Relaxed crystal structures

BaSrS2 (R-3m), relaxed in r2SCAN:
{"group": "R-3m", "cell": {"a": 4.404, "c": 21.643}, "sites": [["Ba", "3a", 0, 0, 0], ["Sr", "3b", 0, 0, 0.5], ["S", "6c", 0, 0, 0.2453]]}

RaBaS2 (R-3m), relaxed in r2SCAN:
{"group": "R-3m", "cell": {"a": 4.613, "c": 22.615}, "sites": [["Ba", "3a", 0, 0, 0], ["Ra", "3b", 0, 0, 0.5], ["S", "6c", 0, 0, 0.2525]]}

Ba3SeS2 (P-3m1), relaxed in r2SCAN:
{"group": "P-3m1", "cell": {"a": 4.594, "c": 11.259}, "sites": [["Se", "1a", 0, 0, 0], ["Ba", "2d", "1/3", "2/3", 0.1739], ["S", "2d", "2/3", "1/3", 0.3369], ["Ba", "1b", 0, 0, 0.5]]}

BaMgGeS4 (I-4), relaxed in r2SCAN:
{"group": "I-4", "cell": {"a": 6.799, "c": 8.045}, "sites": [["Ba", "2a", 0, 0, 0], ["Ge", "2b", 0, 0, 0.5], ["Mg", "2c", 0, 0.5, 0.25], ["S", "8g", 0.1758, 0.2033, 0.3428]]}

BaMgSnS4 (I-4), relaxed in r2SCAN:
{"group": "I-4", "cell": {"a": 6.943, "c": 8.198}, "sites": [["Ba", "2a", 0, 0, 0], ["Sn", "2b", 0, 0, 0.5], ["Mg", "2c", 0, 0.5, 0.25], ["S", "8g", 0.1857, 0.2147, 0.3327]]}
